Relaxed structures from a DFT study of one Ir atom on free-standing monolayer 1H-MoS2 with three empty S columns about one ring

They can include metastable forms and reference structures, such as a clean host or a free molecule. Learned potentials proposed many of the starting structures, and made any amorphous part.

A slab (IrMo27S48, net moment 1 μB), relaxed in r2SCAN+rVV10:
76
Lattice="14.2758 8.2421 0 -14.2758 8.2421 0 0 0 17" pbc="T T F"
S 0.061 3.493 6.913
S -3.042 14.649 6.877
S -3.136 3.564 7.036
S 3.176 3.619 6.978
S 6.355 3.667 6.993
S -1.58 6.329 7.009
S -8.045 6.448 7.032
S -4.79 6.377 7.014
S 1.603 6.402 6.987
S 4.78 6.431 6.994
S 7.988 6.441 7.001
S -11.4 6.599 7.001
S -6.386 9.138 6.998
S -3.18 9.114 6.992
S 0.001 9.138 6.997
S -9.639 9.188 6.999
S 3.157 9.197 7.003
S 6.346 9.197 7.016
S 9.621 9.169 7.03
S -4.765 11.873 6.971
S -1.568 11.904 6.959
S 7.898 11.917 7.031
S 1.479 12.011 7.007
S 4.651 11.989 7.038
Mo -1.387 15.194 8.414
Mo 0.411 1.787 8.477
Mo 1.612 4.547 8.52
Mo 4.776 4.588 8.544
Mo 0.008 7.291 8.545
Mo 3.179 7.34 8.548
Mo 9.618 7.333 8.55
Mo -12.832 7.599 8.549
Mo -4.772 10.049 8.542
Mo -1.592 10.045 8.542
Mo -6.318 12.824 8.536
Mo -3.159 12.792 8.5
Mo -0.136 12.915 8.544
Mo 3.066 1.846 8.557
Mo -4.755 4.55 8.567
Mo -1.547 4.471 8.558
Mo -6.398 7.321 8.564
Mo -3.178 7.282 8.553
Mo 6.371 7.347 8.552
Mo -9.677 7.402 8.57
Mo 11.193 10.015 8.604
Mo -7.967 10.082 8.552
Mo 1.553 10.105 8.554
Mo 4.725 10.12 8.565
Mo 7.952 10.073 8.566
Mo 3.014 12.941 8.573
Mo 6.274 12.857 8.572
Ir 13.207 8.793 9.928
S 0.096 3.458 10.089
S -3.121 3.582 10.117
S 3.165 3.64 10.104
S 6.362 3.676 10.094
S -1.569 6.337 10.094
S -4.781 6.388 10.11
S 1.599 6.381 10.092
S 4.777 6.424 10.101
S 7.997 6.424 10.091
S -8.04 6.456 10.108
S -11.415 6.617 10.123
S -3.178 9.127 10.098
S -0.006 9.136 10.096
S 9.61 9.136 10.115
S -9.633 9.204 10.119
S -6.377 9.156 10.107
S 3.147 9.185 10.108
S 6.344 9.184 10.109
S -4.739 11.897 10.084
S -1.598 11.919 10.101
S 7.902 11.913 10.112
S 1.46 12.005 10.101
S 4.65 11.981 10.106
S -2.954 14.656 10.064

A slab (IrMo27S48, net moment 1 μB), relaxed in r2SCAN+rVV10:
76
Lattice="14.2758 8.2421 0 -14.2758 8.2421 0 0 0 17" pbc="T T F"
S 11.171 6.529 6.877
S -11.215 6.551 6.91
S 0.018 3.316 7
S -3.131 3.52 7.007
S 3.141 3.545 6.998
S -6.357 3.676 6.996
S 6.357 3.672 6.993
S -1.564 6.279 7.037
S 1.565 6.295 7.031
S -7.925 6.432 6.985
S -4.728 6.381 7.002
S 4.725 6.387 6.997
S 7.905 6.424 6.97
S -3.134 9.142 7.015
S -0.003 9.126 7.029
S 3.132 9.15 7.013
S -9.55 9.186 6.976
S -6.312 9.169 6.993
S 6.308 9.175 6.99
S 9.53 9.177 6.959
S -4.699 11.943 7.001
S -1.521 11.992 7.03
S 1.522 11.989 7.035
S 4.696 11.953 7.007
Mo 12.471 7.688 8.416
Mo 0.165 1.575 8.547
Mo -7.953 4.606 8.543
Mo 7.951 4.603 8.536
Mo -6.325 7.328 8.546
Mo 6.32 7.329 8.541
Mo -9.528 7.367 8.518
Mo 9.503 7.355 8.5
Mo -12.519 7.707 8.472
Mo 11.12 9.912 8.545
Mo -7.911 10.087 8.543
Mo 7.907 10.086 8.541
Mo -3.112 12.908 8.55
Mo -1.558 4.384 8.572
Mo 1.575 4.405 8.569
Mo -4.744 4.538 8.553
Mo 4.751 4.546 8.551
Mo -3.145 7.277 8.564
Mo 0 7.25 8.571
Mo 3.145 7.286 8.562
Mo -11.14 9.976 8.555
Mo -4.724 10.089 8.551
Mo -1.572 10.095 8.565
Mo 1.567 10.094 8.566
Mo 4.721 10.093 8.551
Mo -0.002 12.931 8.602
Mo 3.103 12.911 8.556
Ir -0.05 15.285 9.928
S 0.026 3.293 10.123
S -3.146 3.507 10.101
S 3.158 3.542 10.118
S -1.571 6.282 10.105
S 1.575 6.296 10.107
S -7.947 6.439 10.09
S -4.745 6.378 10.108
S 4.745 6.386 10.105
S 7.937 6.435 10.084
S -11.23 6.599 10.085
S 11.218 6.6 10.065
S -3.147 9.147 10.108
S -0.004 9.132 10.111
S 9.526 9.144 10.101
S -9.538 9.165 10.102
S -6.321 9.17 10.1
S 3.146 9.152 10.109
S 6.319 9.171 10.097
S -7.908 11.916 10.093
S 7.913 11.914 10.095
S -4.71 11.958 10.09
S -1.554 11.999 10.114
S 1.546 11.993 10.115
S 4.707 11.959 10.092

A slab (IrMo27S48, net moment 3 μB), relaxed in r2SCAN+rVV10:
76
Lattice="14.2758 8.2421 0 -14.2758 8.2421 0 0 0 17" pbc="T T F"
S -3.115 14.556 6.792
S 0.096 3.498 6.989
S 3.204 3.649 7.032
S -6.396 3.708 7.034
S -3.147 3.668 7.015
S -4.804 6.409 7.03
S 1.628 6.412 7.021
S 4.803 6.44 7.014
S 8.001 6.447 7.006
S -6.394 9.142 7.017
S -3.178 9.084 7.016
S 0.018 9.105 7.032
S -9.634 9.195 7.031
S 3.175 9.187 7.016
S 6.332 9.207 7.014
S 9.577 9.196 6.984
S -4.776 11.831 6.968
S -1.556 11.819 6.966
S -7.909 11.914 7.015
S 1.521 11.955 7.011
S -1.561 6.318 7.059
S -8.064 6.468 7.054
S -11.452 6.634 7.058
S 4.646 12.004 7.052
Mo -1.263 14.904 8.153
Mo 9.656 7.359 8.507
Mo -3.159 12.724 8.48
Mo -6.294 12.825 8.543
Mo -3.224 1.906 8.597
Mo 0.503 1.914 8.625
Mo 3.119 1.885 8.613
Mo -1.546 4.477 8.608
Mo -8.01 4.629 8.586
Mo -4.787 4.593 8.581
Mo 1.666 4.599 8.585
Mo 4.811 4.609 8.574
Mo -6.409 7.337 8.585
Mo -3.182 7.271 8.585
Mo 0.03 7.282 8.587
Mo -9.685 7.413 8.606
Mo 3.209 7.353 8.576
Mo 6.394 7.364 8.559
Mo -4.773 10.033 8.562
Mo -1.589 9.999 8.569
Mo -7.956 10.088 8.581
Mo 1.584 10.071 8.583
Mo 4.729 10.127 8.576
Mo 7.926 10.097 8.56
Mo -0.072 12.771 8.569
Mo 3.012 12.932 8.599
Mo -12.832 7.582 8.657
Ir 12.975 8.78 9.189
S -2.834 14.647 9.924
S 6.397 3.693 10.117
S -1.565 6.337 10.134
S -4.804 6.408 10.139
S 1.641 6.422 10.144
S 4.823 6.445 10.126
S 8.058 6.447 10.071
S -8.047 6.461 10.131
S -3.183 9.106 10.128
S 0.009 9.12 10.13
S 9.562 9.148 10.116
S -6.375 9.162 10.136
S 3.181 9.182 10.14
S 6.348 9.198 10.117
S -4.726 11.891 10.094
S -1.606 11.856 10.114
S 7.887 11.927 10.119
S 4.656 11.986 10.125
S 0.158 3.547 10.208
S -3.167 3.646 10.166
S 3.224 3.68 10.156
S -11.406 6.596 10.173
S -9.609 9.208 10.167
S 1.512 11.942 10.152

A slab (IrMo27S48, net moment 3 μB), relaxed in r2SCAN+rVV10:
76
Lattice="14.2758 8.2421 0 -14.2758 8.2421 0 0 0 17" pbc="T T F"
S 0.001 3.525 6.905
S -6.332 3.657 6.93
S 6.331 3.655 6.93
S -7.967 6.428 6.93
S -4.751 6.388 6.927
S -1.585 6.374 6.929
S 1.583 6.378 6.928
S 4.748 6.388 6.926
S 7.961 6.425 6.928
S 11.223 6.482 6.906
S -6.37 9.162 6.927
S -3.158 9.178 6.927
S -0.002 9.174 6.929
S 3.157 9.178 6.926
S 6.368 9.162 6.926
S -4.728 11.926 6.929
S 4.729 11.926 6.928
S 3.046 14.723 6.908
S -3.112 3.534 6.952
S 3.112 3.539 6.951
S -9.661 9.171 6.953
S 9.654 9.169 6.951
S -1.505 12.023 6.952
S 1.508 12.019 6.951
Mo 3.016 1.749 8.522
Mo -4.734 4.546 8.483
Mo -1.568 4.521 8.489
Mo 1.568 4.527 8.487
Mo 4.734 4.547 8.483
Mo -7.942 4.585 8.474
Mo 7.94 4.585 8.474
Mo -9.58 7.341 8.489
Mo -6.353 7.322 8.476
Mo -3.166 7.323 8.476
Mo -0.001 7.316 8.474
Mo 3.164 7.324 8.475
Mo 6.35 7.322 8.475
Mo 9.571 7.339 8.487
Mo 11.254 9.98 8.521
Mo -7.973 10.069 8.484
Mo -4.76 10.082 8.476
Mo -1.571 10.113 8.483
Mo 1.569 10.111 8.483
Mo 4.759 10.082 8.475
Mo 7.97 10.07 8.483
Mo -3.131 12.867 8.488
Mo 3.133 12.863 8.488
Mo 0.005 12.998 8.522
Mo 0.014 1.883 8.612
Mo 12.638 7.314 8.613
Mo 1.619 15.531 8.618
S -3.123 3.566 10.038
S 3.122 3.572 10.039
S -6.34 3.661 10.027
S 6.339 3.66 10.027
S -7.95 6.421 10.027
S -4.752 6.395 10.027
S -1.587 6.391 10.027
S 1.585 6.394 10.027
S 4.75 6.396 10.026
S 7.945 6.419 10.027
S -9.627 9.164 10.039
S -6.363 9.159 10.027
S -3.164 9.173 10.027
S -0.001 9.165 10.027
S 3.163 9.173 10.027
S 6.362 9.159 10.026
S 9.621 9.162 10.038
S -4.742 11.916 10.027
S 4.743 11.915 10.027
S -1.528 11.998 10.038
S 1.53 11.993 10.039
Ir -0.005 0.004 10.064
S 0.002 3.615 10.092
S 11.144 6.438 10.092
S 3.126 14.675 10.095

A slab (IrMo27S48, net moment 3 μB), relaxed in r2SCAN+rVV10:
76
Lattice="14.2758 8.2421 0 -14.2758 8.2421 0 0 0 17" pbc="T T F"
S 11.05 6.512 6.796
S 3.146 3.545 7.03
S -3.163 3.582 7.011
S -6.382 3.707 7.031
S 6.362 3.68 7.016
S -7.908 6.448 7.02
S -4.732 6.399 7.017
S 4.719 6.377 7.017
S 7.857 6.434 6.969
S -11.195 6.578 6.984
S -3.138 9.123 7.014
S 0.012 9.092 7.033
S 3.148 9.12 7.029
S -9.512 9.195 7.031
S -6.298 9.183 7.015
S 6.277 9.191 7.015
S 9.457 9.228 6.967
S -4.693 11.95 7.007
S -1.527 11.938 6.983
S 1.602 11.927 7.012
S 0.019 3.251 7.056
S -1.558 6.265 7.052
S 1.568 6.268 7.053
S 4.691 11.975 7.057
Mo 12.274 7.934 8.165
Mo 7.958 4.622 8.544
Mo 9.438 7.388 8.482
Mo -3.076 12.926 8.509
Mo -1.57 4.386 8.598
Mo 1.577 4.392 8.606
Mo -7.955 4.629 8.586
Mo -4.763 4.58 8.583
Mo 4.758 4.552 8.581
Mo 0.003 7.234 8.585
Mo -6.303 7.346 8.577
Mo -3.142 7.275 8.577
Mo 3.148 7.267 8.585
Mo 6.301 7.336 8.562
Mo -9.459 7.387 8.584
Mo -12.364 7.726 8.617
Mo -11.084 10.004 8.613
Mo 1.584 10.044 8.579
Mo 11.023 10.036 8.57
Mo -7.879 10.105 8.575
Mo -4.702 10.099 8.56
Mo -1.57 10.059 8.56
Mo 4.705 10.095 8.584
Mo 7.864 10.11 8.569
Mo 0.036 12.739 8.593
Mo 3.102 12.91 8.605
Mo 0.151 1.581 8.655
Ir -0.178 15.088 9.188
S 11.26 6.705 9.932
S -6.374 3.692 10.129
S 6.395 3.696 10.118
S -1.568 6.282 10.125
S 1.571 6.287 10.131
S -4.734 6.406 10.14
S 4.745 6.385 10.136
S 7.932 6.447 10.095
S -7.895 6.453 10.144
S -3.137 9.142 10.117
S -0.003 9.11 10.118
S 3.146 9.122 10.138
S -6.283 9.197 10.127
S 6.292 9.177 10.127
S 9.463 9.167 10.115
S -4.665 11.998 10.072
S -1.574 11.951 10.116
S 4.704 11.963 10.132
S 0.01 3.309 10.172
S -3.178 3.58 10.151
S 3.168 3.56 10.167
S -11.128 6.609 10.204
S -9.476 9.196 10.157
S 1.573 11.922 10.164
